Relaxed point defects in TaCu3Te4 (P-43m)

Each is one defect in a periodic cell, named by the atoms that it adds and removes. Nearby atoms may have rearranged, and its site needn't be the most stable one. Unless it was free, the lattice is the bulk crystal's, which may come from another functional.

Te in place of one Cu atom (Cu17Ta6Te25, charge +2, atomic moments summing to 0.7 μB), loosely relaxed in r2SCAN+rVV10:
48
Lattice="-5.9022 -5.9022 5.9022 -5.9022 5.9022 5.9022 -5.9022 0 -11.8043" pbc="T T T"
Cu -6.007 0.027 -8.884
Te -7.462 1.573 -7.423
Cu -8.868 0.003 -5.914
Ta -5.915 -0.023 -5.947
Te -10.5 -4.273 -4.404
Te -7.445 -1.54 -4.403
Te -10.263 1.614 -4.442
Te -13.324 -1.472 -4.319
Cu -5.912 0.002 -2.984
Cu -11.736 0.071 -2.992
Te -13.196 1.65 -1.662
Te -7.418 -4.39 -1.608
Te -4.41 -1.539 -1.561
Te -10.217 -1.447 -1.599
Te -10.316 4.379 -1.647
Te -7.454 1.505 -1.538
Cu -11.572 -3.055 -0.184
Cu -8.811 5.815 -0.141
Cu -5.943 -2.949 -0.035
Ta -11.839 0.01 -0.024
Cu -8.863 -0.003 0.011
Ta -5.939 -0.019 -0.001
Cu -3.058 0.022 -0.017
Ta -0.22 0.061 -0.029
Cu -11.783 2.979 -0.04
Cu -5.908 2.964 -0.029
Te -14.453 -0.676 0.712
Te -10.159 -4.509 1.469
Te -7.474 -1.552 1.527
Te -1.652 -1.509 1.531
Te -4.43 1.542 1.541
Te -10.238 1.584 1.453
Te -7.46 4.35 1.498
Te -12.453 -1.995 1.943
Cu -5.969 0.015 2.936
Cu -11.572 0.12 3.035
Te -7.611 -4.312 4.331
Te -4.413 -1.498 4.342
Te -4.605 4.433 4.291
Te -7.485 1.554 4.356
Te -10.138 -1.486 4.492
Cu -6.034 -2.873 5.797
Ta -11.807 0.011 5.916
Ta -5.918 0.05 5.889
Cu -6 3.006 5.893
Cu -8.825 0.106 6.018
Te -10.334 1.586 7.472
Cu -11.961 0.115 8.805

Te in place of one Ta atom (Cu18Ta5Te25, charge -1), relaxed in r2SCAN+rVV10:
48
Lattice="-5.9022 -5.9022 5.9022 -5.9022 5.9022 5.9022 -5.9022 0 -11.8043" pbc="T T T"
Cu -5.923 -0.026 -8.953
Te -7.423 1.507 -7.464
Cu -8.863 0.002 -5.916
Ta -5.913 -0.01 -5.912
Te -7.438 -1.53 -4.369
Te -10.287 1.539 -4.392
Te -10.123 -4.228 -4.223
Cu -11.813 0.003 -2.967
Cu -5.902 0.006 -2.957
Te -10.286 4.378 -1.555
Te -7.438 -4.372 -1.532
Te -10.277 -1.524 -1.542
Te -4.373 -1.532 -1.54
Te -13.354 1.505 -1.52
Te -7.443 1.537 -1.547
Cu -11.816 -2.951 -0.017
Cu -5.901 -2.953 0.002
Cu -14.838 -0.024 -0.006
Ta -11.812 -0.007 0.003
Cu -8.859 0.011 -0.01
Ta -5.918 -0.008 -0.012
Cu -2.876 -0.022 -0.022
Cu -5.905 2.95 -0.001
Cu -11.808 2.952 -0.012
Cu -8.86 5.893 -0.005
Te -10.281 -4.37 1.514
Te -13.351 -1.534 1.523
Te -7.447 -1.528 1.527
Te -10.274 1.536 1.527
Te -4.358 1.502 1.5
Te -7.444 4.361 1.542
Cu -11.814 0.005 2.939
Cu -5.905 0.006 2.948
Te -7.606 -4.218 4.205
Te -4.21 4.173 4.205
Te -4.397 -1.551 4.378
Te -10.283 -1.526 4.356
Te -7.429 1.546 4.375
Cu -5.911 -3.044 5.899
Ta -11.819 -0.014 5.905
Cu -8.856 0.005 5.899
Ta -5.915 -0.011 5.899
Cu -5.905 3.032 5.899
Te -5.913 5.874 5.886
Te -7.431 -1.556 7.416
Te -10.3 1.501 7.449
Te -7.621 4.174 7.576
Cu -11.817 -0.027 8.929

Te in place of one Ta atom (Cu18Ta5Te25, charge -3), loosely relaxed in r2SCAN+rVV10:
48
Lattice="-5.9022 -5.9022 5.9022 -5.9022 5.9022 5.9022 -5.9022 0 -11.8043" pbc="T T T"
Cu -5.895 -0.018 -8.893
Te -10.056 4.028 -7.56
Te -7.417 1.477 -7.441
Cu -8.862 -0.005 -5.885
Ta -5.914 -0.011 -5.868
Cu -2.983 -0.032 -5.855
Cu -11.806 2.998 -5.894
Te -10.306 1.521 -4.37
Te -7.444 -1.538 -4.337
Te -10.114 -4.228 -4.102
Cu -11.813 -0.019 -2.946
Cu -5.92 -0.006 -2.922
Te -7.48 -4.385 -1.492
Te -10.301 -1.544 -1.501
Te -4.385 -1.517 -1.5
Te -13.322 1.52 -1.526
Te -7.476 1.543 -1.533
Te -10.296 4.378 -1.523
Cu -11.845 -2.973 0.025
Cu -5.924 -2.949 -0.004
Cu -14.7 -0.015 0.027
Ta -11.828 -0.011 0.036
Cu -8.878 0.002 0.017
Ta -5.952 -0.003 0.007
Cu -2.934 -0.01 0.014
Cu -11.804 2.95 0.018
Cu -5.935 2.943 0.027
Te -7.463 -1.537 1.546
Te -4.391 1.493 1.519
Te -10.289 -4.365 1.561
Te -13.359 -1.557 1.572
Te -10.292 1.526 1.57
Te -7.459 4.356 1.574
Cu -11.847 -0.006 2.976
Cu -5.919 -0.003 2.963
Te -7.767 -4.19 4.232
Te -10.306 -1.532 4.379
Te -4.357 -1.536 4.354
Te -7.426 1.536 4.398
Cu -5.91 -2.907 5.9
Ta -11.829 -0.006 5.93
Cu -8.853 -0.005 5.893
Ta -5.905 -0.035 5.903
Te -7.453 -1.55 7.444
Te -10.248 1.547 7.398
Te -7.473 4.329 7.472
Cu -11.749 -0.007 8.744
Te -11.288 0.511 11.215

Te in place of one Ta atom (Cu18Ta5Te25, charge -5), loosely relaxed in r2SCAN+rVV10:
48
Lattice="-5.9022 -5.9022 5.9022 -5.9022 5.9022 5.9022 -5.9022 0 -11.8043" pbc="T T T"
Cu -5.757 -0.038 -8.856
Te -7.354 1.471 -7.479
Cu -11.731 -2.988 -5.965
Ta -11.759 0.021 -5.931
Cu -8.823 -0.001 -5.946
Ta -5.887 -0.014 -5.856
Cu -11.656 3.022 -5.925
Cu -2.941 -0.027 -5.765
Te -7.49 -1.558 -4.387
Te -10.202 1.506 -4.374
Te -10.205 -4.328 -4.34
Te -13.142 3.902 -3.86
Cu -11.783 -0.019 -2.968
Cu -6.02 0.055 -2.969
Te -15.809 -1.694 -1.676
Te -4.569 -1.578 -1.612
Te -7.509 1.621 -1.566
Te -7.493 -4.403 -1.471
Te -10.267 -1.537 -1.527
Te -13.334 1.47 -1.494
Te -10.209 4.364 -1.429
Te -0.965 -0.438 -0.348
Cu -3.316 0.136 -0.329
Cu -11.815 -2.965 0.01
Cu -14.815 -0.043 0.046
Ta -11.826 -0.027 0.041
Ta -6.022 0.037 -0.045
Cu -8.903 0.053 0.001
Cu -11.814 2.932 0.019
Cu -5.91 2.973 -0.012
Cu -5.965 -2.95 0.055
Te -4.36 1.519 1.465
Te -10.29 -4.346 1.592
Te -13.336 -1.555 1.571
Te -7.496 -1.482 1.559
Te -10.291 1.542 1.582
Te -7.359 4.376 1.62
Cu -5.896 0.027 2.931
Cu -11.829 -0.001 2.988
Te -7.365 -3.926 3.917
Te -4.329 -1.5 4.323
Te -10.265 -1.504 4.379
Te -7.365 1.605 4.369
Cu -8.802 0.049 5.866
Ta -11.787 0.012 5.957
Te -7.384 -1.549 7.362
Te -10.226 1.544 7.424
Cu -11.67 -0.043 8.959

Te in place of one Ta atom (Cu18Ta5Te25, charge -2, atomic moments summing to 0.7 μB), loosely relaxed in r2SCAN+rVV10:
48
Lattice="-5.9022 -5.9022 5.9022 -5.9022 5.9022 5.9022 -5.9022 0 -11.8043" pbc="T T T"
Cu -5.893 -0.021 -8.92
Te -10.059 4.092 -7.612
Te -7.409 1.495 -7.45
Cu -8.86 0.002 -5.903
Ta -5.907 -0.001 -5.883
Cu -2.965 -0.013 -5.865
Te -7.436 -1.529 -4.353
Te -10.299 1.54 -4.391
Te -10.098 -4.217 -4.179
Cu -11.811 0.003 -2.96
Cu -5.903 -0.001 -2.934
Te -7.456 -4.368 -1.5
Te -10.287 -1.522 -1.519
Te -4.357 -1.506 -1.505
Te -13.342 1.525 -1.533
Te -7.449 1.549 -1.536
Te -10.279 4.386 -1.53
Cu -11.823 -2.953 0.009
Cu -5.898 -2.943 0.005
Cu -14.797 -0.014 -0.019
Ta -11.822 0.001 0.017
Cu -8.863 0.016 0.002
Ta -5.921 0.009 0.001
Cu -2.86 0.022 -0.003
Cu -11.802 2.956 -0.002
Cu -5.915 2.958 0.019
Te -10.284 -4.358 1.547
Te -13.362 -1.534 1.542
Te -7.451 -1.524 1.531
Te -10.284 1.533 1.549
Te -4.366 1.507 1.513
Te -7.45 4.36 1.573
Te -1.665 -1.66 1.66
Cu -11.836 0.009 2.96
Cu -5.911 0.004 2.957
Te -7.673 -4.16 4.191
Te -10.299 -1.513 4.372
Te -4.374 -1.547 4.365
Te -7.419 1.544 4.397
Cu -5.895 -3.02 5.892
Ta -11.824 -0.002 5.935
Cu -8.855 0.007 5.909
Ta -5.902 -0.02 5.897
Cu -5.904 3.049 5.904
Te -7.422 -1.558 7.42
Te -10.276 1.522 7.449
Cu -11.786 -0.01 8.89
Te -11.619 0.16 11.557

Te in place of one Ta atom (Cu18Ta5Te25, charge -4, atomic moments summing to 0.6 μB), loosely relaxed in r2SCAN+rVV10:
48
Lattice="-5.9022 -5.9022 5.9022 -5.9022 5.9022 5.9022 -5.9022 0 -11.8043" pbc="T T T"
Cu -5.787 -0.06 -8.846
Te -7.364 1.474 -7.47
Cu -11.74 -3.003 -5.93
Ta -11.771 -0.007 -5.91
Cu -8.826 -0.012 -5.944
Ta -5.891 -0.018 -5.86
Cu -11.7 2.933 -5.879
Cu -2.925 -0.001 -5.795
Te -13.289 -1.559 -4.402
Te -7.481 -1.558 -4.376
Te -10.194 1.479 -4.36
Te -10.229 -4.36 -4.331
Te -13.221 3.905 -3.852
Cu -5.997 0.051 -2.969
Cu -11.79 -0.014 -2.947
Te -15.946 -1.654 -1.637
Te -4.492 -1.525 -1.613
Te -7.466 -4.375 -1.495
Te -10.264 -1.546 -1.537
Te -13.327 1.459 -1.457
Te -7.486 1.601 -1.54
Te -10.202 4.371 -1.428
Cu -3.272 0.496 -0.647
Cu -11.81 -2.964 0
Cu -5.91 -2.939 0.023
Ta -11.796 -0.037 0.048
Cu -8.873 0.024 -0.007
Ta -5.958 0.034 -0.043
Cu -11.791 2.935 0.039
Cu -5.898 2.972 0.01
Cu -14.821 -0.048 0.051
Te -7.452 -1.492 1.526
Te -4.326 1.51 1.46
Te -10.286 -4.348 1.567
Te -13.333 -1.553 1.56
Te -10.262 1.528 1.579
Te -7.373 4.392 1.605
Cu -5.874 0.013 2.922
Cu -11.822 0.001 2.979
Te -7.434 -3.942 3.99
Te -4.348 -1.523 4.345
Te -10.268 -1.496 4.387
Te -7.385 1.55 4.37
Te -6.88 5.317 5.565
Ta -11.796 0.02 5.943
Cu -8.817 0.025 5.908
Te -10.241 1.543 7.441
Cu -11.737 0.026 8.956

Cu in place of one Te atom (Cu19Ta6Te23, charge +1), relaxed in r2SCAN+rVV10:
48
Lattice="-5.9022 -5.9022 5.9022 -5.9022 5.9022 5.9022 -5.9022 0 -11.8043" pbc="T T T"
Cu -5.89 0.025 -8.861
Te -7.428 1.541 -7.459
Te -10.276 -1.566 -7.382
Ta -11.799 -5.879 -5.871
Ta -11.797 -0.002 -5.865
Cu -8.851 0.012 -5.899
Ta -5.907 0.027 -5.894
Cu -11.796 2.96 -5.873
Cu -11.775 -2.982 -5.841
Cu -10.33 -4.435 -4.416
Te -7.437 -1.525 -4.366
Te -13.32 -1.558 -4.344
Te -10.261 1.539 -4.345
Cu -11.809 0.008 -2.927
Cu -5.907 0.007 -2.942
Te -10.261 4.428 -1.558
Te -7.451 -4.343 -1.542
Te -10.286 -1.53 -1.518
Te -4.366 -1.513 -1.525
Te -13.365 1.548 -1.513
Te -7.437 1.54 -1.524
Cu -8.863 -5.857 0.012
Cu -11.853 -2.906 0.025
Cu -5.907 -2.938 0.001
Cu -14.777 0.037 0.016
Ta -11.815 0.025 0.02
Cu -8.853 0.005 0.005
Ta -5.907 0.007 0.018
Cu -2.959 0.015 0.014
Cu -11.792 2.977 -0.009
Cu -5.902 2.965 0.011
Te -10.299 -4.332 1.545
Te -1.534 -1.515 1.532
Te -10.261 1.552 1.532
Te -7.451 4.395 1.538
Te -13.394 -1.469 1.563
Te -7.437 -1.526 1.554
Te -4.369 1.536 1.559
Cu -11.802 0.03 2.961
Cu -5.897 -0.005 2.979
Te -7.427 -4.378 4.393
Te -10.273 -1.507 4.377
Te -7.418 1.535 4.402
Te -4.397 4.393 4.388
Ta -11.82 0.019 5.906
Cu -8.849 0.004 5.923
Te -10.268 1.539 7.442
Cu -11.807 0.011 8.853

Cu in place of one Te atom (Cu19Ta6Te23, charge -1, atomic moments summing to 1.2 μB), relaxed in r2SCAN+rVV10:
48
Lattice="-5.9022 -5.9022 5.9022 -5.9022 5.9022 5.9022 -5.9022 0 -11.8043" pbc="T T T"
Te -7.45 -1.526 -10.252
Cu -5.845 0.077 -8.915
Te -7.408 1.537 -7.453
Te -10.284 -1.555 -7.388
Ta -11.811 -0.001 -5.884
Cu -8.854 0.019 -5.908
Ta -5.92 0.007 -5.896
Ta -11.721 -5.803 -5.794
Cu -11.734 -3.027 -5.814
Cu -10.295 -4.378 -4.361
Te -13.312 -1.557 -4.361
Te -7.457 -1.539 -4.366
Te -10.276 1.542 -4.364
Cu -11.819 0.018 -2.937
Cu -5.913 -0.003 -2.944
Te -10.284 4.43 -1.563
Te -7.457 -4.354 -1.543
Te -16.166 -1.521 -1.521
Te -10.288 -1.539 -1.534
Te -4.369 -1.512 -1.522
Te -13.368 1.538 -1.495
Te -7.443 1.536 -1.527
Cu -8.862 -5.889 0.006
Cu -11.842 -2.921 0.035
Cu -5.909 -2.941 -0.002
Ta -11.821 0.007 0.007
Cu -8.861 -0.003 0.002
Ta -5.912 0.004 0.013
Cu -2.935 0.009 0.006
Cu -11.793 2.973 -0.013
Cu -5.901 2.962 0.005
Cu -14.842 0.097 0.076
Te -10.286 -4.362 1.543
Te -13.393 -1.466 1.548
Te -7.438 -1.528 1.55
Te -10.269 1.544 1.531
Te -4.374 1.528 1.544
Te -7.435 4.389 1.541
Cu -11.806 0.011 2.956
Cu -5.9 0.002 2.976
Te -7.443 -4.355 4.379
Te -10.272 -1.513 4.377
Te -7.436 1.539 4.387
Ta -11.821 0.014 5.904
Cu -8.851 0.006 5.923
Cu -5.912 2.989 5.909
Te -10.285 1.529 7.443
Cu -11.812 0 8.891

Cu in place of one Te atom (Cu19Ta6Te23, charge -3), relaxed in r2SCAN+rVV10:
48
Lattice="-5.9022 -5.9022 5.9022 -5.9022 5.9022 5.9022 -5.9022 0 -11.8043" pbc="T T T"
Te -7.448 -1.522 -10.218
Cu -5.805 0.145 -8.955
Te -7.39 1.537 -7.452
Te -10.299 -1.541 -7.365
Cu -8.86 0.045 -5.901
Ta -5.937 -0.014 -5.875
Cu -2.964 0.002 -5.877
Ta -11.668 -5.747 -5.75
Cu -11.73 -3.048 -5.79
Cu -10.271 -4.317 -4.366
Te -7.499 -1.575 -4.375
Te -13.299 -1.537 -4.363
Te -10.282 1.563 -4.364
Cu -5.934 -0.053 -2.944
Cu -11.82 0.043 -2.935
Te -7.469 -4.368 -1.551
Te -10.287 -1.563 -1.566
Te -10.291 4.463 -1.578
Te -16.154 -1.534 -1.524
Te -4.361 -1.524 -1.511
Te -13.382 1.533 -1.473
Te -7.442 1.52 -1.534
Cu -5.915 -2.957 -0.007
Cu -11.836 -2.932 0.044
Ta -11.803 -0.007 -0.01
Cu -8.86 -0.039 -0.002
Ta -5.916 -0.011 0.014
Cu -2.91 -0.01 0.012
Cu -11.783 2.978 -0.028
Cu -5.903 2.957 -0.007
Cu -14.873 0.123 0.112
Te -13.388 -1.452 1.54
Te -10.255 1.548 1.514
Te -4.369 1.524 1.53
Te -7.424 4.38 1.546
Te -10.294 -4.381 1.566
Te -7.434 -1.547 1.557
Cu -11.793 0.011 2.941
Cu -5.897 0.005 2.973
Te -7.462 -4.364 4.362
Te -10.27 -1.524 4.361
Te -7.46 1.539 4.362
Ta -11.819 0.009 5.896
Cu -8.853 0.001 5.919
Ta -5.922 0.031 5.914
Cu -5.948 3.015 5.895
Te -10.289 1.521 7.449
Cu -11.814 -0.014 8.91

Cu in place of one Te atom (Cu19Ta6Te23, charge -2, atomic moments summing to 0.6 μB), relaxed in r2SCAN+rVV10:
48
Lattice="-5.9022 -5.9022 5.9022 -5.9022 5.9022 5.9022 -5.9022 0 -11.8043" pbc="T T T"
Te -7.478 -1.565 -10.219
Cu -5.866 0.123 -8.934
Te -10.25 -1.521 -7.423
Te -7.396 1.549 -7.44
Te -10.26 4.367 -7.41
Ta -11.799 -0.004 -5.903
Cu -8.849 0.036 -5.907
Ta -5.944 -0.004 -5.867
Cu -2.977 0.026 -5.874
Cu -11.623 -3.048 -5.849
Ta -11.694 -5.808 -5.721
Te -13.272 -1.586 -4.391
Te -7.492 -1.578 -4.373
Te -10.282 1.541 -4.371
Cu -10.295 -4.372 -4.312
Cu -11.812 0.007 -2.951
Cu -5.949 -0.046 -2.931
Te -10.295 4.482 -1.58
Te -7.459 -4.359 -1.535
Te -10.293 -1.562 -1.541
Te -4.361 -1.513 -1.508
Te -7.455 1.524 -1.521
Te -13.34 1.558 -1.526
Cu -5.904 -2.95 0.003
Ta -11.818 0.015 -0.016
Cu -8.868 -0.031 0.007
Ta -5.915 -0.003 0.017
Cu -2.904 -0.008 0.022
Cu -14.891 0.221 0.027
Cu -11.77 2.988 -0.032
Cu -5.906 2.956 0.002
Cu -11.858 -2.905 0.061
Te -13.435 -1.398 1.515
Te -10.266 1.546 1.523
Te -4.369 1.526 1.533
Te -7.438 4.389 1.544
Te -10.316 -4.365 1.578
Te -7.436 -1.545 1.557
Cu -11.808 0.01 2.946
Cu -5.9 0.004 2.965
Te -7.411 -4.362 4.406
Te -10.28 -1.524 4.366
Te -7.448 1.523 4.373
Ta -11.822 0.007 5.906
Cu -8.845 -0.017 5.919
Cu -5.948 2.995 5.904
Te -10.28 1.51 7.448
Cu -11.805 -0.013 8.904

Cu in place of one Ta atom (Cu19Ta5Te24, charge -4), loosely relaxed in r2SCAN+rVV10:
48
Lattice="-5.9022 -5.9022 5.9022 -5.9022 5.9022 5.9022 -5.9022 0 -11.8043" pbc="T T T"
Cu -5.914 -0.007 -9.002
Te -7.413 1.503 -7.462
Cu -11.801 -5.898 -5.897
Cu -8.863 0.012 -5.91
Ta -5.906 0 -5.912
Te -7.446 -1.527 -4.373
Te -10.304 1.571 -4.411
Te -10.22 -4.3 -4.304
Cu -11.807 0.011 -2.964
Cu -5.896 -0.012 -2.951
Te -16.085 -1.59 -1.608
Te -7.44 1.551 -1.556
Te -10.3 4.392 -1.565
Te -7.447 -4.378 -1.531
Te -10.277 -1.517 -1.538
Te -4.341 -1.508 -1.509
Te -13.352 1.499 -1.51
Cu -11.81 -2.952 0.001
Cu -5.894 -2.95 -0.003
Cu -14.892 0.008 0.007
Ta -11.814 0.006 0.017
Cu -8.855 0.021 -0.004
Ta -5.911 0.002 -0.01
Cu -2.8 0.003 -0.009
Cu -11.805 2.953 -0.011
Cu -5.902 2.952 0.01
Cu -8.852 5.861 0.001
Te -10.257 -4.38 1.53
Te -13.364 -1.517 1.512
Te -7.439 -1.525 1.538
Te -4.352 1.492 1.5
Te -10.265 1.551 1.549
Te -1.626 -1.605 1.609
Te -7.416 4.374 1.566
Cu -11.81 -0.012 2.95
Cu -5.902 0.01 2.958
Te -7.486 -4.306 4.297
Te -10.263 -1.521 4.377
Te -4.39 -1.549 4.383
Te -7.395 1.577 4.402
Cu -5.905 -3.06 5.901
Ta -11.809 0.002 5.925
Cu -8.84 0.018 5.903
Ta -5.907 -0.013 5.905
Cu -5.901 3.167 5.902
Te -7.421 -1.552 7.422
Te -10.285 1.507 7.456
Cu -11.797 -0.01 8.979

Cu in place of one Ta atom (Cu19Ta5Te24, charge -3, atomic moments summing to 0.7 μB), relaxed in r2SCAN+rVV10:
48
Lattice="-5.9022 -5.9022 5.9022 -5.9022 5.9022 5.9022 -5.9022 0 -11.8043" pbc="T T T"
Cu -5.918 -0.005 -8.903
Te -7.431 1.519 -7.443
Cu -8.863 0.006 -5.907
Ta -5.913 0.004 -5.906
Te -7.448 -1.537 -4.372
Te -10.301 1.569 -4.407
Te -10.249 -4.366 -4.324
Cu -11.804 0.004 -2.966
Cu -5.904 -0.01 -2.953
Te -16.102 -1.546 -1.582
Te -7.44 -4.373 -1.538
Te -10.273 -1.528 -1.538
Te -4.365 -1.515 -1.522
Te -13.333 1.516 -1.532
Te -7.44 1.541 -1.55
Te -10.282 4.391 -1.542
Cu -5.898 -2.95 -0.001
Cu -11.808 -2.95 0.002
Cu -14.801 0.021 0
Ta -11.805 0.004 0.005
Cu -8.853 0.01 -0.003
Ta -5.912 0.001 0
Cu -2.918 0.016 -0.004
Cu -11.803 2.955 -0.007
Cu -5.904 2.957 0.002
Cu -8.852 5.896 0.002
Te -10.266 -4.374 1.537
Te -13.347 -1.516 1.518
Te -7.439 -1.533 1.541
Te -10.262 1.542 1.542
Te -4.377 1.52 1.524
Te -7.423 4.384 1.544
Te -1.589 -1.519 1.562
Cu -11.804 -0.007 2.949
Cu -5.903 0.006 2.961
Te -7.468 -4.366 4.332
Te -4.39 -1.558 4.384
Te -10.263 -1.526 4.372
Te -7.401 1.571 4.401
Cu -5.9 -3.058 5.899
Ta -11.802 0.008 5.915
Cu -8.841 0.01 5.906
Ta -5.906 -0.015 5.905
Cu -5.901 3.123 5.902
Cu -5.894 5.884 5.895
Te -7.415 -1.561 7.417
Te -10.271 1.518 7.446
Cu -11.789 -0.003 8.905

Ta in place of one Te atom (Cu18Ta7Te23, charge +1, atomic moments summing to 1.5 μB), loosely relaxed in r2SCAN+rVV10:
48
Lattice="-5.9022 -5.9022 5.9022 -5.9022 5.9022 5.9022 -5.9022 0 -11.8043" pbc="T T T"
Cu -5.844 0.093 -8.922
Te -7.424 1.521 -7.456
Te -10.265 -1.567 -7.423
Cu -11.794 -2.972 -5.906
Ta -11.795 -0.012 -5.895
Cu -8.855 -0.016 -5.904
Ta -5.925 -0.023 -5.906
Cu -11.791 2.971 -5.913
Ta -11.711 -5.8 -5.792
Te -13.312 -1.575 -4.366
Te -7.448 -1.602 -4.399
Te -10.263 1.528 -4.377
Ta -10.291 -4.11 -4.225
Cu -5.926 -0.056 -2.952
Cu -11.8 -0.01 -2.961
Te -7.45 -4.369 -1.574
Te -10.277 -1.606 -1.581
Te -10.265 4.431 -1.593
Te -16.142 -1.502 -1.493
Te -4.358 -1.547 -1.539
Te -13.351 1.518 -1.518
Te -7.434 1.505 -1.545
Cu -11.763 2.941 -0.05
Cu -8.86 -5.893 -0.006
Cu -5.898 -2.963 -0.014
Cu -11.842 -2.946 0.025
Cu -8.835 -0.068 -0.044
Ta -11.796 -0.033 -0.042
Ta -5.902 -0.024 -0.001
Cu -2.953 -0.001 0.004
Cu -5.903 2.945 -0.007
Cu -14.898 0.226 0.155
Te -10.313 -4.399 1.538
Te -7.43 -1.565 1.54
Te -13.393 -1.446 1.514
Te -10.237 1.492 1.47
Te -4.372 1.515 1.536
Te -7.446 4.368 1.523
Cu -11.789 0.011 2.929
Cu -5.907 -0.013 2.95
Te -10.271 -1.539 4.348
Te -7.418 -4.432 4.356
Te -7.415 1.524 4.383
Ta -11.821 -0.013 5.877
Cu -8.845 -0.025 5.882
Te -10.264 1.492 7.414
Te -7.426 4.365 7.416
Cu -11.781 -0.043 8.846

Ta in place of one Te atom (Cu18Ta7Te23, charge -1), relaxed in r2SCAN+rVV10:
48
Lattice="-5.9022 -5.9022 5.9022 -5.9022 5.9022 5.9022 -5.9022 0 -11.8043" pbc="T T T"
Te -7.429 -1.518 -10.246
Cu -5.831 0.091 -8.905
Te -10.274 -1.541 -7.389
Te -7.399 1.521 -7.431
Cu -8.852 0.006 -5.885
Ta -5.936 -0.031 -5.869
Cu -11.799 3.015 -5.898
Cu -11.734 -2.984 -5.824
Ta -11.633 -5.706 -5.71
Te -7.467 -1.597 -4.361
Te -13.306 -1.542 -4.361
Te -10.276 1.554 -4.371
Ta -10.194 -4.218 -4.247
Cu -5.926 -0.056 -2.931
Cu -11.798 0.008 -2.944
Te -7.452 -4.356 -1.553
Te -10.258 -1.59 -1.57
Te -10.273 4.44 -1.557
Te -16.147 -1.498 -1.511
Te -4.34 -1.52 -1.509
Te -13.338 1.522 -1.489
Te -7.43 1.517 -1.531
Cu -8.853 -5.895 0.014
Cu -11.814 -2.948 0.03
Cu -5.894 -2.947 -0.004
Cu -8.826 -0.056 -0.016
Ta -11.773 -0.031 -0.027
Ta -5.89 -0.008 0.019
Cu -2.908 0.021 0.012
Cu -11.772 2.953 -0.021
Cu -5.897 2.953 0.01
Cu -14.829 0.129 0.1
Te -13.362 -1.459 1.527
Te -10.232 1.512 1.5
Te -4.359 1.527 1.546
Te -7.421 4.389 1.548
Te -10.297 -4.4 1.565
Te -7.416 -1.548 1.561
Cu -11.788 0.018 2.948
Cu -5.898 0.012 2.971
Te -7.418 -4.336 4.386
Te -10.266 -1.518 4.378
Te -7.422 1.562 4.388
Ta -11.817 0.008 5.901
Cu -8.849 0.012 5.909
Ta -5.912 0.016 5.909
Te -10.277 1.522 7.439
Cu -11.802 0.006 8.891

Ta in place of one Te atom (Cu18Ta7Te23, charge -3, atomic moments summing to 1.2 μB), relaxed in r2SCAN+rVV10:
48
Lattice="-5.9022 -5.9022 5.9022 -5.9022 5.9022 5.9022 -5.9022 0 -11.8043" pbc="T T T"
Te -7.397 -1.477 -10.219
Cu -5.743 0.112 -8.862
Te -10.276 -1.535 -7.417
Te -7.388 1.511 -7.439
Ta -5.952 -0.062 -5.873
Cu -8.856 0.01 -5.893
Cu -2.953 -0.006 -5.877
Cu -11.799 3.046 -5.904
Cu -11.738 -2.945 -5.812
Ta -11.563 -5.628 -5.646
Te -7.518 -1.635 -4.357
Te -13.334 -1.532 -4.358
Te -10.277 1.562 -4.379
Te -4.405 1.484 -4.341
Ta -10.133 -4.129 -4.197
Cu -11.794 0.009 -2.955
Cu -5.953 -0.069 -2.944
Te -7.508 -4.367 -1.589
Te -10.256 -1.635 -1.612
Te -16.115 -1.457 -1.486
Te -4.347 -1.519 -1.52
Te -13.34 1.526 -1.501
Te -7.447 1.506 -1.532
Te -10.262 4.388 -1.526
Ta -11.788 -0.06 -0.051
Cu -11.807 -2.954 0.023
Cu -5.922 -2.954 -0.047
Cu -8.846 -0.089 -0.036
Ta -5.898 -0.012 0.024
Cu -2.897 0.017 0.013
Cu -11.788 2.941 0.004
Cu -5.902 2.947 0.009
Cu -14.772 0.162 0.162
Te -7.431 -1.565 1.548
Te -13.355 -1.5 1.539
Te -10.241 1.48 1.496
Te -4.362 1.528 1.538
Te -7.41 4.383 1.558
Cu -11.8 0.005 2.95
Cu -5.907 0.011 2.958
Te -7.41 -4.332 4.397
Te -10.268 -1.525 4.383
Te -7.428 1.578 4.369
Ta -11.839 0.016 5.873
Cu -8.849 0.024 5.901
Ta -5.914 0.017 5.906
Te -10.3 1.537 7.413
Cu -11.794 0.011 8.901

Ta in place of one Te atom (Cu18Ta7Te23, charge +2, atomic moments summing to 2.2 μB), loosely relaxed in r2SCAN+rVV10:
48
Lattice="-5.9022 -5.9022 5.9022 -5.9022 5.9022 5.9022 -5.9022 0 -11.8043" pbc="T T T"
Te -7.417 -1.503 -10.285
Cu -5.796 0.116 -8.933
Te -7.434 1.505 -7.477
Te -10.271 -1.586 -7.408
Ta -11.794 -0.018 -5.889
Cu -8.856 -0.029 -5.91
Ta -5.929 -0.018 -5.904
Cu -11.791 2.951 -5.875
Ta -11.732 -5.816 -5.828
Cu -11.745 -3.013 -5.84
Te -13.322 -1.58 -4.377
Te -7.445 -1.597 -4.386
Te -10.25 1.516 -4.369
Ta -10.146 -4.207 -4.284
Cu -11.792 -0.032 -2.968
Cu -5.922 -0.037 -2.944
Te -7.463 -4.356 -1.574
Te -10.276 -1.595 -1.566
Te -13.347 1.522 -1.556
Te -10.259 4.433 -1.582
Te -4.356 -1.537 -1.536
Te -7.441 1.508 -1.532
Cu -8.874 -5.864 0.004
Cu -11.861 -2.943 -0.008
Cu -5.905 -2.949 -0.012
Cu -8.846 -0.054 -0.022
Ta -11.802 -0.021 -0.03
Ta -5.913 -0.025 0.009
Cu -2.962 0.01 0.006
Cu -11.78 2.944 -0.048
Cu -5.906 2.953 -0.001
Cu -14.801 0.12 0.057
Te -10.333 -4.369 1.534
Te -7.446 -1.568 1.544
Te -13.395 -1.476 1.53
Te -10.25 1.508 1.483
Te -4.383 1.514 1.548
Te -7.455 4.387 1.524
Cu -11.802 0.016 2.933
Cu -5.918 -0.031 2.958
Te -7.436 -4.397 4.368
Te -10.278 -1.528 4.352
Te -7.414 1.525 4.391
Ta -11.828 -0.001 5.875
Cu -8.856 -0.015 5.89
Te -10.27 1.513 7.412
Cu -11.806 0.004 8.834
Te -10.296 -1.502 10.288
